Relaxed point defects in Ga2InS3 (C2/c)

Each is one defect in a periodic cell, named by the atoms that it adds and removes. Nearby atoms may have rearranged, and its site needn't be the most stable one. Unless it was free, the lattice is the bulk crystal's, which may come from another functional.

One interstitial Ga atom (Ga25In12S36, charge -1), loosely relaxed in r2SCAN+rVV10:
73
Lattice="-5.5132 -9.5466 -0.0031 -5.5132 9.5466 -0.0031 0.0184 0 -15.8311" pbc="T T T"
Ga -3.851 6.533 -15.737
S -3.805 -2.194 -14.27
S -5.416 0.955 -14.261
S -1.78 1.222 -14.304
S -3.768 4.376 -14.302
S -5.368 -5.418 -14.209
S -7.378 -2.036 -14.219
S -9.281 0.993 -14.196
S -7.26 4.342 -14.211
S -5.555 7.44 -14.047
Ga -3.676 2.19 -13.293
Ga -3.628 -4.24 -13.24
Ga -5.52 -7.475 -13.086
Ga -9.22 -1.066 -13.13
Ga -5.437 -1.03 -13.055
In -7.306 2.092 -13.057
In -7.279 -4.265 -13.02
Ga -5.508 5.348 -13.017
In -2.389 -0.692 -12.715
In -3.546 1.693 -10.769
Ga -5.467 -7.531 -10.595
In -3.575 -4.295 -10.643
In -9.068 -1.179 -10.553
Ga -5.375 -1.136 -10.595
Ga -7.268 2.049 -10.465
Ga -5.361 5.17 -10.548
Ga -7.289 -4.36 -10.425
Ga -1.581 -1.225 -10.34
S -5.495 -5.468 -9.491
S -5.554 0.894 -9.45
S -9.139 1.101 -9.474
S -7.15 4.132 -9.459
S -3.587 4.11 -9.521
S -7.105 -2.278 -9.417
S -3.599 -2.104 -9.412
S -1.576 0.921 -9.344
S -5.381 7.16 -9.299
S -5.477 -7.25 -6.422
S -7.348 -4.263 -6.384
S -3.833 -4.124 -6.397
S -1.836 -1.09 -6.357
S -9.338 -0.919 -6.397
S -5.432 -0.9 -6.354
S -7.296 2.085 -6.44
S -3.813 2.221 -6.39
S -5.461 5.452 -6.342
Ga -9.202 1.214 -5.453
Ga -3.696 -2.057 -5.362
Ga -3.695 4.309 -5.407
Ga -5.531 7.517 -5.258
Ga -5.538 -5.226 -5.25
In -7.391 -2.017 -5.234
Ga -5.529 1.148 -5.231
In -1.855 1.155 -5.198
In -7.421 4.289 -5.218
In -9.187 1.235 -2.875
Ga -5.503 -5.235 -2.771
In -3.696 -2.038 -2.761
In -3.683 4.306 -2.821
Ga -5.548 7.54 -2.79
Ga -5.543 1.153 -2.748
Ga -7.364 -2.022 -2.642
Ga -1.846 1.148 -2.594
Ga -7.411 4.293 -2.634
S -9.242 -1.04 -1.661
S -5.624 5.472 -1.667
S -5.607 -7.256 -1.618
S -3.724 -4.271 -1.59
S -7.244 -4.132 -1.645
S -5.636 -0.889 -1.613
S -1.731 -0.947 -1.595
S -3.724 2.097 -1.609
S -7.257 2.238 -1.597

One interstitial Ga atom (Ga25In12S36, charge -3), loosely relaxed in r2SCAN+rVV10:
73
Lattice="-5.5132 -9.5466 -0.0031 -5.5132 9.5466 -0.0031 0.0184 0 -15.8311" pbc="T T T"
Ga -2.249 3.584 -15.404
S -4.626 3.485 -15.057
S -5.425 7.373 -14.308
S -9.33 1.009 -14.168
S -1.834 1.146 -14.161
S -7.379 -2.168 -14.146
S -3.813 -2.212 -14.101
S -5.622 0.702 -14.115
S -7.284 4.418 -14.068
S -5.263 -5.365 -14.04
Ga -3.886 2.064 -13.416
Ga -5.07 5.182 -13.265
Ga -9.212 -1.115 -13.233
In -7.742 -4.49 -13.051
Ga -5.518 -7.396 -13.027
Ga -3.56 -4.256 -13.019
Ga -5.62 -1.281 -12.956
In -1.789 -1.22 -12.982
In -7.385 2.155 -13.023
In -3.809 2.307 -10.797
Ga -5.752 5.442 -10.719
Ga -5.572 -7.374 -10.559
In -9.241 -1.103 -10.615
In -3.672 -4.27 -10.462
Ga -7.369 -4.208 -10.482
Ga -5.571 -1.113 -10.514
Ga -1.851 -1.021 -10.395
Ga -7.432 2.157 -10.414
S -5.622 1.007 -9.525
S -1.885 1.14 -9.542
S -3.827 4.438 -9.504
S -5.671 -5.38 -9.352
S -3.718 -1.979 -9.377
S -9.295 1.156 -9.444
S -7.293 -2.13 -9.342
S -7.283 4.149 -9.271
S -5.642 7.47 -9.317
S -5.351 -7.259 -6.356
S -9.273 -0.962 -6.423
S -5.302 -0.938 -6.401
S -7.244 2.054 -6.382
S -7.247 -4.255 -6.286
S -3.736 -4.173 -6.31
S -1.738 -1.139 -6.347
S -3.738 2.193 -6.348
S -5.36 5.428 -6.333
Ga -9.12 1.109 -5.388
Ga -3.601 4.285 -5.373
Ga -3.606 -2.074 -5.338
Ga -5.464 -5.244 -5.158
In -7.279 -1.923 -5.168
Ga -5.481 1.062 -5.199
In -1.753 1.11 -5.212
In -7.281 4.268 -5.172
Ga -5.425 7.488 -5.224
In -8.967 1.024 -2.807
In -3.601 4.241 -2.784
Ga -5.387 7.473 -2.753
Ga -5.416 -5.322 -2.671
In -3.587 -2.088 -2.739
Ga -5.375 1.029 -2.735
Ga -7.208 -2.111 -2.589
Ga -1.648 1.054 -2.635
Ga -7.269 4.243 -2.567
S -5.412 -7.387 -1.603
S -3.614 -4.332 -1.561
S -9.099 -1.173 -1.585
S -5.499 -0.962 -1.552
S -1.599 -1.018 -1.6
S -3.483 2.007 -1.631
S -7.085 2.169 -1.57
S -5.515 5.428 -1.64
S -7.181 -4.264 -1.537

One interstitial S atom (Ga24In12S37, charge +2), loosely relaxed in r2SCAN+rVV10:
73
Lattice="-5.5132 -9.5466 -0.0031 -5.5132 9.5466 -0.0031 0.0184 0 -15.8311" pbc="T T T"
S -7.123 -1.913 -14.775
S -3.965 4.032 -14.488
S -3.764 -2.225 -14.274
S -1.804 1.096 -14.329
S -7.352 4.227 -14.325
S -5.473 7.213 -14.302
S -5.325 -5.551 -14.245
S -5.402 0.904 -14.222
In -7.397 -4.28 -14.062
S -9.283 0.823 -14.032
Ga -9.035 -1.409 -13.657
Ga -3.614 -4.305 -13.261
Ga -3.64 2.058 -13.3
Ga -5.53 -1.168 -13.164
Ga -5.532 5.166 -13.16
Ga -5.582 -7.58 -13.076
In -1.832 -1.103 -13.093
In -7.303 2.058 -13.046
S -8.358 -3.124 -12.005
In -3.641 -4.259 -10.681
In -3.659 2.118 -10.683
Ga -5.528 5.236 -10.681
Ga -5.634 -7.485 -10.64
Ga -5.59 -1.098 -10.641
Ga -1.871 -1.022 -10.498
Ga -7.334 2.126 -10.468
Ga -7.558 -4.063 -10.056
S -5.718 -5.337 -9.695
S -3.731 -2.019 -9.535
S -5.591 0.958 -9.53
S -7.253 4.191 -9.452
S -5.732 7.263 -9.484
S -1.764 1.011 -9.413
S -9.275 1.324 -9.445
S -3.842 4.288 -9.373
S -7.01 -2.114 -9.019
In -9.228 -1.049 -8.888
S -5.431 -7.283 -6.371
S -7.322 -4.308 -6.36
S -3.804 -4.155 -6.405
S -1.789 -1.11 -6.397
S -7.306 2.071 -6.393
S -3.788 2.21 -6.374
S -5.422 5.434 -6.36
S -9.299 -0.967 -6.298
S -5.4 -0.902 -6.322
Ga -3.644 -2.078 -5.387
Ga -9.174 1.217 -5.356
Ga -3.676 4.286 -5.357
Ga -5.499 -5.244 -5.224
In -7.259 -2.108 -5.151
Ga -5.505 1.15 -5.21
In -1.842 1.117 -5.183
In -7.372 4.306 -5.198
Ga -5.595 7.433 -5.201
In -3.636 -2.086 -2.791
In -9.174 1.13 -2.757
In -3.695 4.273 -2.767
Ga -5.489 -5.27 -2.732
Ga -5.503 1.144 -2.747
Ga -5.526 7.472 -2.723
Ga -7.336 -2.067 -2.56
Ga -1.828 1.094 -2.589
Ga -7.364 4.278 -2.586
S -5.559 -0.916 -1.659
S -5.597 -7.306 -1.594
S -3.705 -4.305 -1.581
S -7.234 -4.185 -1.591
S -9.221 -1.117 -1.62
S -1.713 -0.989 -1.573
S -3.686 2.048 -1.592
S -7.222 2.193 -1.571
S -5.613 5.431 -1.607

One interstitial S atom (Ga24In12S37, charge +4), loosely relaxed in r2SCAN+rVV10:
73
Lattice="-5.5132 -9.5466 -0.0031 -5.5132 9.5466 -0.0031 0.0184 0 -15.8311" pbc="T T T"
In -7.032 -4.495 -15.019
S -3.7 3.913 -14.751
S -5.517 7.348 -14.653
S -5.008 -5.693 -14.396
S -3.736 -2.217 -14.32
S -7.174 -2.129 -14.315
S -1.748 1.059 -14.269
S -5.335 0.871 -14.237
S -7.197 4.224 -14.179
S -9.225 0.712 -13.906
Ga -5.224 5.265 -13.82
Ga -9.195 -1.522 -13.537
Ga -3.567 -4.262 -13.274
Ga -3.585 2.064 -13.306
Ga -5.507 -7.58 -13.08
Ga -5.392 -1.154 -13.09
In -1.775 -1.179 -13.096
In -7.208 1.965 -13.006
S -3.994 6.13 -11.879
Ga -5.624 -7.422 -10.672
In -3.697 -4.147 -10.722
In -3.704 2.19 -10.676
Ga -5.488 -0.995 -10.62
Ga -1.863 -1.011 -10.474
Ga -7.278 2.136 -10.456
Ga -7.704 -4.087 -10.222
Ga -5.386 5.494 -9.97
S -5.798 -5.241 -9.818
S -7.248 4.289 -9.557
S -3.724 -1.98 -9.471
S -1.774 1.069 -9.477
S -7.199 -2.066 -9.367
S -5.564 1.004 -9.44
S -9.26 1.514 -9.405
S -3.718 4.23 -9.105
S -5.849 7.494 -9.061
In -9.249 -0.826 -8.757
S -5.436 -7.303 -6.393
S -3.797 -4.163 -6.416
S -5.435 -0.93 -6.369
S -7.321 2.067 -6.361
S -7.323 -4.304 -6.349
S -1.832 -1.104 -6.311
S -3.82 2.179 -6.344
S -5.433 5.436 -6.336
S -9.286 -0.946 -6.221
Ga -3.704 -2.094 -5.368
Ga -3.681 4.271 -5.379
Ga -5.49 -5.266 -5.272
Ga -9.192 1.249 -5.3
Ga -5.54 1.097 -5.194
In -1.845 1.14 -5.171
In -7.385 4.302 -5.179
Ga -5.611 7.435 -5.171
In -7.242 -2.121 -5.137
Ga -5.415 -5.342 -2.788
In -3.696 -2.087 -2.773
In -3.774 4.195 -2.803
In -9.187 1.133 -2.701
Ga -5.543 1.084 -2.718
Ga -5.527 7.467 -2.705
Ga -7.35 -1.976 -2.556
Ga -1.833 1.083 -2.604
Ga -7.367 4.253 -2.569
S -7.225 -4.196 -1.699
S -5.633 -7.307 -1.562
S -3.716 -4.323 -1.577
S -9.231 -1.122 -1.574
S -1.74 -1.001 -1.596
S -3.706 2.001 -1.612
S -5.607 5.409 -1.599
S -5.594 -0.941 -1.546
S -7.226 2.184 -1.528

One interstitial S atom (Ga24In12S37, charge -2), loosely relaxed in r2SCAN+rVV10:
73
Lattice="-5.5132 -9.5466 -0.0031 -5.5132 9.5466 -0.0031 0.0184 0 -15.8311" pbc="T T T"
S -3.777 4.542 -14.679
S -1.664 1.082 -14.496
S -7.274 -1.898 -14.293
S -5.394 1.019 -14.316
S -3.778 -2.148 -14.162
S -9.259 1.093 -14.212
S -7.28 4.381 -14.227
S -5.431 7.43 -14.21
S -5.476 -5.342 -14.145
Ga -3.522 2.347 -13.951
Ga -9.146 -1.029 -13.258
Ga -3.651 -4.258 -13.208
Ga -5.58 -7.44 -13.107
Ga -5.395 5.343 -13.123
In -7.441 -4.139 -12.988
Ga -5.466 -1.007 -13.008
In -7.268 2.147 -13.043
In -1.894 -0.969 -12.93
S -3.153 3.051 -11.894
In -3.641 0.842 -11.083
Ga -5.641 -7.519 -10.63
In -3.633 -4.341 -10.634
In -9.122 -1.113 -10.63
Ga -5.282 5.176 -10.574
Ga -5.61 -1.161 -10.524
Ga -1.62 -1.225 -10.352
Ga -7.282 2.063 -10.448
Ga -7.464 -4.207 -10.334
S -5.628 -5.431 -9.555
S -3.669 -2.107 -9.49
S -9.225 1.167 -9.535
S -7.149 4.17 -9.5
S -5.628 0.906 -9.392
S -5.438 7.219 -9.363
S -7.248 -2.151 -9.251
S -1.646 0.86 -9.344
S -3.658 4.417 -9.2
S -3.826 -4.15 -6.37
S -9.338 -0.956 -6.365
S -3.824 2.22 -6.364
S -5.439 -7.279 -6.344
S -7.331 -4.289 -6.329
S -1.834 -1.114 -6.334
S -5.436 -0.912 -6.329
S -7.343 2.072 -6.342
S -5.458 5.449 -6.326
Ga -3.7 -2.073 -5.351
Ga -9.212 1.122 -5.352
Ga -3.7 4.305 -5.363
Ga -5.528 -5.239 -5.205
In -7.383 -2.041 -5.188
Ga -5.528 1.136 -5.208
In -1.867 1.138 -5.195
In -7.391 4.312 -5.183
Ga -5.532 7.496 -5.209
In -3.704 -2.058 -2.76
In -9.212 1.129 -2.758
In -3.707 4.342 -2.768
Ga -5.527 -5.228 -2.739
Ga -5.546 1.132 -2.734
Ga -5.542 7.511 -2.743
Ga -7.382 -2.036 -2.591
Ga -1.852 1.135 -2.6
Ga -7.4 4.31 -2.594
S -5.625 -7.265 -1.602
S -3.735 -4.286 -1.569
S -7.244 -4.134 -1.611
S -9.251 -1.102 -1.582
S -1.75 -0.957 -1.599
S -5.626 -0.905 -1.599
S -3.724 2.089 -1.615
S -7.257 2.221 -1.583
S -5.658 5.469 -1.626

One interstitial S atom (Ga24In12S37, charge -4), loosely relaxed in r2SCAN+rVV10:
73
Lattice="-5.5132 -9.5466 -0.0031 -5.5132 9.5466 -0.0031 0.0184 0 -15.8311" pbc="T T T"
S -9.619 1.2 -14.817
S -3.753 -2.17 -14.176
S -7.281 -2.013 -14.201
S -5.436 0.946 -14.19
S -5.481 -5.298 -14.115
S -1.923 1.171 -14.107
S -3.819 4.208 -14.147
S -7.331 4.27 -14.113
S -5.327 7.37 -14.133
Ga -5.492 -7.435 -13.175
Ga -3.656 -4.258 -13.171
Ga -9.058 -0.784 -13.241
Ga -5.494 -1.085 -13.058
In -7.592 1.835 -13.114
Ga -3.779 2.125 -13.135
In -7.418 -4.177 -12.966
In -1.779 -1.097 -13.029
Ga -5.532 5.313 -13.022
Ga -5.405 -7.538 -10.674
In -3.613 -4.287 -10.571
In -9.14 -1.251 -10.636
Ga -5.504 -1.102 -10.572
In -3.695 2.077 -10.555
Ga -7.307 2.068 -10.512
Ga -5.497 5.276 -10.542
Ga -7.32 -4.271 -10.378
Ga -1.781 -1.134 -10.436
S -5.558 -5.492 -9.51
S -3.679 -2.023 -9.452
S -1.667 0.99 -9.52
S -9.17 1.072 -9.496
S -5.6 0.917 -9.4
S -7.188 4.141 -9.414
S -3.682 4.317 -9.395
S -5.61 7.274 -9.355
S -7.131 -2.224 -9.333
S -3.552 -4.08 -6.706
S -5.425 -7.675 -6.578
S -1.654 -1.222 -6.451
S -7.144 -4.515 -6.287
S -7.339 1.987 -6.271
S -3.815 2.155 -6.326
S -9.11 -1.163 -6.204
S -5.388 -1.019 -6.194
S -5.333 5.329 -6.212
Ga -3.508 -2.178 -5.442
Ga -5.052 -5.573 -5.275
Ga -9.239 0.989 -5.321
Ga -3.537 4.227 -5.262
In -1.841 0.981 -5.23
Ga -5.431 7.409 -5.175
Ga -5.505 1.073 -5.15
In -7.488 4.269 -5.15
In -7.142 -2.396 -4.942
S -6.357 -6.696 -3.165
Ga -5.534 -4.426 -2.922
In -3.65 -2.138 -2.818
Ga -5.567 1.118 -2.691
In -9.456 1.308 -2.707
In -3.458 4.244 -2.658
Ga -5.52 7.479 -2.677
Ga -2.115 0.951 -2.628
Ga -7.361 4.338 -2.547
Ga -7.481 -2.074 -2.4
S -5.585 -0.943 -1.616
S -7.279 2.211 -1.618
S -5.544 5.413 -1.599
S -9.3 -1.031 -1.532
S -1.737 -1.02 -1.473
S -3.807 2.008 -1.467
S -3.615 -4.273 -1.42
S -7.347 -4.038 -1.225
S -5.257 -7.567 -0.67

One interstitial S atom (Ga24In12S37, charge +1, atomic moments summing to 0.6 μB), loosely relaxed in r2SCAN+rVV10:
73
Lattice="-5.5132 -9.5466 -0.0031 -5.5132 9.5466 -0.0031 0.0184 0 -15.8311" pbc="T T T"
S -7.281 -1.784 -14.639
S -3.982 4.069 -14.53
S -5.312 -5.484 -14.357
S -3.783 -2.18 -14.284
S -1.813 1.141 -14.297
S -7.316 4.338 -14.291
In -7.391 -4.219 -14.189
S -5.398 0.945 -14.209
S -9.321 0.972 -14.226
S -5.348 7.307 -14.141
Ga -3.649 -4.26 -13.288
Ga -3.652 2.125 -13.298
Ga -5.57 -1.146 -13.179
Ga -5.527 -7.487 -13.149
Ga -9.024 -1.171 -13.144
In -1.823 -1.092 -13.121
In -7.37 2.102 -13.137
Ga -5.451 5.232 -13.117
S -8.084 -3.444 -11.951
Ga -5.604 -7.485 -10.686
In -3.672 -4.285 -10.699
Ga -5.609 -1.14 -10.673
In -3.681 2.125 -10.681
Ga -7.344 2.101 -10.552
Ga -5.465 5.182 -10.644
Ga -1.893 -1.052 -10.538
Ga -7.478 -4.242 -9.981
S -5.621 0.931 -9.568
S -5.617 -5.439 -9.535
S -3.739 -2.043 -9.544
S -1.752 0.992 -9.472
S -9.26 1.298 -9.46
S -7.256 4.158 -9.499
S -5.753 7.231 -9.484
S -3.842 4.221 -9.254
In -9.191 -1.107 -9.175
S -7.004 -2.175 -9.028
S -5.439 -7.297 -6.358
S -3.815 -4.164 -6.385
S -1.812 -1.119 -6.393
S -9.307 -0.982 -6.392
S -7.307 2.06 -6.385
S -3.795 2.195 -6.362
S -7.335 -4.325 -6.335
S -5.405 -0.909 -6.314
S -5.43 5.421 -6.345
Ga -3.658 -2.086 -5.366
Ga -9.178 1.158 -5.387
Ga -3.691 4.267 -5.341
Ga -5.508 -5.258 -5.211
In -7.311 -2.089 -5.18
Ga -5.51 1.139 -5.196
In -1.849 1.103 -5.179
In -7.38 4.292 -5.192
Ga -5.569 7.454 -5.233
In -3.656 -2.08 -2.772
In -9.183 1.108 -2.778
Ga -5.498 -5.269 -2.724
Ga -5.519 1.129 -2.729
In -3.71 4.272 -2.748
Ga -5.52 7.478 -2.749
Ga -7.368 -2.057 -2.576
Ga -1.84 1.086 -2.586
Ga -7.369 4.278 -2.583
S -5.602 -7.312 -1.608
S -3.71 -4.305 -1.581
S -7.244 -4.173 -1.588
S -9.239 -1.12 -1.609
S -1.711 -0.998 -1.577
S -5.592 -0.931 -1.638
S -3.696 2.04 -1.586
S -7.244 2.191 -1.574
S -5.625 5.445 -1.608

One interstitial S atom (Ga24In12S37, charge +3, atomic moments summing to 0.6 μB), loosely relaxed in r2SCAN+rVV10:
73
Lattice="-5.5132 -9.5466 -0.0031 -5.5132 9.5466 -0.0031 0.0184 0 -15.8311" pbc="T T T"
In -7.153 -4.445 -14.867
S -5.616 7.408 -14.798
S -3.808 3.947 -14.732
S -5.098 -5.644 -14.364
S -3.798 -2.212 -14.263
S -7.271 -2.056 -14.305
S -5.376 0.881 -14.238
S -1.786 1.118 -14.22
S -7.3 4.238 -14.216
S -9.297 0.767 -13.885
Ga -5.364 5.345 -13.849
Ga -9.338 -1.48 -13.581
Ga -3.653 2.092 -13.274
Ga -3.631 -4.259 -13.207
In -1.78 -1.165 -13.116
Ga -5.557 -7.515 -13
Ga -5.453 -1.126 -13.049
In -7.242 1.99 -13.002
S -4.287 6.23 -11.992
Ga -5.546 -7.383 -10.567
Ga -7.419 -4.235 -10.61
In -3.669 -4.23 -10.632
Ga -5.487 -1.023 -10.578
In -3.67 2.198 -10.648
Ga -1.787 -1.035 -10.483
Ga -7.225 2.119 -10.44
Ga -5.295 5.478 -9.974
S -5.607 -5.334 -9.505
S -3.663 -1.99 -9.494
S -1.737 1.044 -9.478
S -7.151 4.262 -9.53
S -7.115 -2.21 -9.413
S -5.524 0.989 -9.416
S -9.175 1.395 -9.398
S -3.532 4.291 -9.23
S -5.799 7.471 -9.035
In -9.129 -0.965 -8.849
S -5.426 -7.297 -6.389
S -3.799 -4.162 -6.398
S -5.441 -0.932 -6.367
S -7.311 2.066 -6.363
S -3.82 2.191 -6.361
S -7.312 -4.307 -6.342
S -1.833 -1.105 -6.314
S -9.269 -0.967 -6.256
S -5.421 5.424 -6.337
Ga -3.705 -2.088 -5.367
Ga -3.666 4.271 -5.372
Ga -9.183 1.22 -5.332
Ga -5.491 -5.265 -5.246
Ga -5.527 1.1 -5.201
In -1.846 1.146 -5.193
In -7.379 4.3 -5.188
Ga -5.594 7.438 -5.198
In -7.251 -2.126 -5.126
Ga -5.428 -5.329 -2.755
In -3.71 -2.091 -2.776
In -3.748 4.207 -2.791
In -9.188 1.13 -2.734
Ga -5.539 1.088 -2.724
Ga -5.524 7.476 -2.733
Ga -1.836 1.101 -2.624
Ga -7.373 4.256 -2.584
Ga -7.344 -2.005 -2.541
S -5.624 -7.317 -1.569
S -3.708 -4.319 -1.568
S -7.228 -4.199 -1.635
S -9.231 -1.116 -1.594
S -1.748 -0.989 -1.64
S -3.705 2.004 -1.61
S -5.612 5.417 -1.629
S -5.596 -0.936 -1.544
S -7.233 2.184 -1.549

One interstitial S atom (Ga24In12S37, charge -1, atomic moments summing to 0.5 μB), loosely relaxed in r2SCAN+rVV10:
73
Lattice="-5.5132 -9.5466 -0.0031 -5.5132 9.5466 -0.0031 0.0184 0 -15.8311" pbc="T T T"
S -3.763 4.47 -14.688
S -1.652 1.06 -14.501
S -5.421 0.957 -14.352
S -7.275 -1.937 -14.282
S -5.448 -5.357 -14.169
S -3.756 -2.138 -14.18
S -9.246 1.08 -14.232
S -7.277 4.369 -14.238
S -5.402 7.4 -14.212
Ga -3.56 2.244 -14.008
Ga -9.136 -1.026 -13.257
Ga -3.639 -4.254 -13.219
Ga -5.552 -7.45 -13.134
Ga -5.483 -1.036 -13.063
In -7.253 2.135 -13.065
Ga -5.379 5.294 -13.144
In -7.437 -4.195 -13.043
In -1.822 -0.997 -13.003
S -3.283 2.974 -11.958
Ga -5.584 -7.486 -10.653
In -9.12 -1.097 -10.65
In -3.638 -4.32 -10.639
Ga -5.531 -1.11 -10.57
Ga -5.306 5.177 -10.615
In -3.655 1.209 -10.463
Ga -7.3 2.096 -10.471
Ga -7.469 -4.255 -10.405
Ga -1.722 -1.146 -10.403
S -5.628 -5.422 -9.567
S -3.669 -2.084 -9.473
S -9.216 1.177 -9.546
S -7.158 4.186 -9.511
S -5.504 7.255 -9.488
S -7.21 -2.173 -9.387
S -5.792 0.865 -9.256
S -3.676 4.386 -9.251
S -1.501 0.87 -9.242
S -3.827 -4.146 -6.371
S -9.336 -0.951 -6.379
S -3.824 2.216 -6.353
S -5.44 -7.273 -6.337
S -7.332 -4.285 -6.335
S -1.834 -1.111 -6.33
S -5.438 -0.918 -6.319
S -7.345 2.08 -6.334
S -5.456 5.454 -6.328
Ga -3.698 4.31 -5.362
Ga -3.697 -2.075 -5.342
Ga -9.213 1.122 -5.349
Ga -5.529 -5.232 -5.202
In -7.392 -2.041 -5.185
Ga -5.535 1.133 -5.2
In -1.863 1.138 -5.183
In -7.392 4.322 -5.175
Ga -5.525 7.502 -5.211
In -3.707 4.342 -2.761
Ga -5.526 -5.225 -2.729
In -3.702 -2.062 -2.748
In -9.212 1.13 -2.749
Ga -5.546 1.133 -2.723
Ga -5.536 7.512 -2.737
Ga -7.383 -2.037 -2.584
Ga -1.85 1.132 -2.586
Ga -7.398 4.312 -2.581
S -5.625 -7.263 -1.591
S -3.734 -4.286 -1.554
S -7.245 -4.134 -1.602
S -9.247 -1.101 -1.57
S -1.746 -0.961 -1.589
S -5.626 -0.907 -1.593
S -3.722 2.089 -1.602
S -7.255 2.222 -1.571
S -5.653 5.471 -1.615

In in place of one Ga atom (Ga23In13S36, charge -2), relaxed in r2SCAN+rVV10:
72
Lattice="-5.5132 -9.5466 -0.0031 -5.5132 9.5466 -0.0031 0.0184 0 -15.8311" pbc="T T T"
S -2.167 1.01 -14.576
S -5.467 -5.255 -14.386
S -5.776 0.918 -14.328
S -9.537 1.019 -14.259
S -3.866 4.2 -14.294
S -3.856 -2.138 -14.232
S -7.438 -2.046 -14.233
S -7.403 4.287 -14.189
S -5.502 7.323 -14.188
Ga -3.931 1.994 -13.417
Ga -3.767 -4.243 -13.261
Ga -9.269 -1.016 -13.256
In -7.404 -4.331 -13.063
Ga -5.631 -1.068 -13.128
In -1.925 -0.983 -13.097
Ga -5.566 5.248 -13.113
In -7.635 2.046 -12.963
In -6.039 -7.306 -12.9
In -3.19 2.185 -10.923
In -3.657 -4.312 -10.665
In -9.099 -1.025 -10.635
Ga -5.435 -1.027 -10.641
Ga -5.458 5.242 -10.648
Ga -7.263 -4.24 -10.476
Ga -1.755 -1.007 -10.475
Ga -5.14 -7.508 -10.405
Ga -7.203 2.015 -10.372
S -5.289 1.014 -9.576
S -7.139 -2.128 -9.462
S -3.625 -2.034 -9.541
S -7.181 4.182 -9.484
S -3.635 4.315 -9.542
S -5.541 7.308 -9.543
S -5.552 -5.345 -9.383
S -1.545 0.976 -9.338
S -8.894 1.003 -9.131
S -5.415 -0.944 -6.358
S -3.792 2.193 -6.35
S -5.418 5.421 -6.354
S -5.42 -7.307 -6.325
S -7.318 -4.316 -6.339
S -3.792 -4.172 -6.343
S -1.803 -1.143 -6.334
S -9.319 -1.002 -6.346
S -7.306 2.05 -6.321
Ga -9.184 1.089 -5.351
Ga -3.677 4.279 -5.35
Ga -3.678 -2.085 -5.345
Ga -5.51 -5.26 -5.2
In -7.345 -2.071 -5.183
Ga -5.498 1.09 -5.202
In -1.843 1.098 -5.171
In -7.34 4.295 -5.17
Ga -5.514 7.451 -5.197
In -3.703 4.291 -2.753
Ga -5.521 -5.263 -2.721
In -3.693 -2.076 -2.745
In -9.207 1.098 -2.748
Ga -5.539 1.093 -2.726
Ga -5.523 7.454 -2.721
Ga -7.363 -2.077 -2.581
Ga -1.849 1.094 -2.567
Ga -7.364 4.283 -2.574
S -5.62 -7.301 -1.583
S -3.715 -4.314 -1.578
S -7.247 -4.174 -1.593
S -9.232 -1.14 -1.581
S -1.723 -1.004 -1.579
S -5.62 -0.942 -1.574
S -3.729 2.049 -1.601
S -7.251 2.19 -1.58
S -5.625 5.424 -1.568

In in place of one Ga atom (Ga23In13S36, charge -4), relaxed in r2SCAN+rVV10:
72
Lattice="-5.5132 -9.5466 -0.0031 -5.5132 9.5466 -0.0031 0.0184 0 -15.8311" pbc="T T T"
S -1.352 0.908 -14.63
S -3.753 4.372 -14.418
S -5.28 0.911 -14.281
S -5.351 -5.425 -14.224
S -3.732 -2.192 -14.217
S -7.227 -2.038 -14.232
S -8.979 1.042 -14.192
S -7.235 4.319 -14.184
S -5.319 7.343 -14.217
Ga -9.074 -1.044 -13.255
In -3.164 2.126 -13.265
Ga -5.366 -7.562 -13.208
Ga -3.603 -4.287 -13.232
In -7.328 -4.303 -13.095
Ga -5.446 -1.046 -13.097
In -1.741 -1.042 -13.113
Ga -5.402 5.28 -13.086
In -6.959 2.148 -12.872
Ga -5.734 -7.494 -10.731
In -3.689 -4.276 -10.653
In -9.221 -1.081 -10.652
In -4.255 2.345 -10.72
Ga -5.571 -1.043 -10.606
Ga -5.53 5.302 -10.613
Ga -7.421 -4.258 -10.511
Ga -1.922 -0.954 -10.508
Ga -7.511 2.026 -10.353
S -5.656 -5.43 -9.587
S -1.997 1.117 -9.561
S -7.253 -2.186 -9.483
S -3.737 -2.02 -9.521
S -9.472 1.112 -9.451
S -7.26 4.207 -9.462
S -5.698 7.412 -9.519
S -3.729 4.495 -9.374
S -5.831 0.826 -9.275
S -7.047 2.134 -6.477
S -5.26 -7.271 -6.442
S -3.764 -4.18 -6.362
S -1.766 -1.222 -6.364
S -9.259 -1.032 -6.421
S -7.269 -4.342 -6.312
S -5.375 -0.946 -6.281
S -5.325 5.346 -6.327
S -3.484 2.071 -6.233
Ga -8.929 1.148 -5.472
Ga -3.617 -2.108 -5.34
Ga -3.592 4.159 -5.336
Ga -5.451 -5.326 -5.221
In -7.344 -2.081 -5.185
Ga -5.328 1.149 -5.191
In -7.298 4.279 -5.188
Ga -5.447 7.458 -5.207
In -1.264 0.839 -4.89
In -9.704 0.878 -3.025
In -3.703 -2.092 -2.756
Ga -5.557 -5.316 -2.733
Ga -5.652 1.157 -2.706
In -3.754 4.251 -2.73
Ga -5.583 7.465 -2.744
Ga -7.415 -2.085 -2.596
Ga -7.441 4.189 -2.587
Ga -2.125 1.166 -2.469
S -7.514 2.093 -1.698
S -3.762 -4.335 -1.596
S -7.268 -4.181 -1.614
S -9.273 -1.196 -1.575
S -5.653 -0.944 -1.63
S -5.712 5.37 -1.598
S -5.742 -7.266 -1.52
S -1.783 -1.047 -1.542
S -3.968 2.137 -1.373
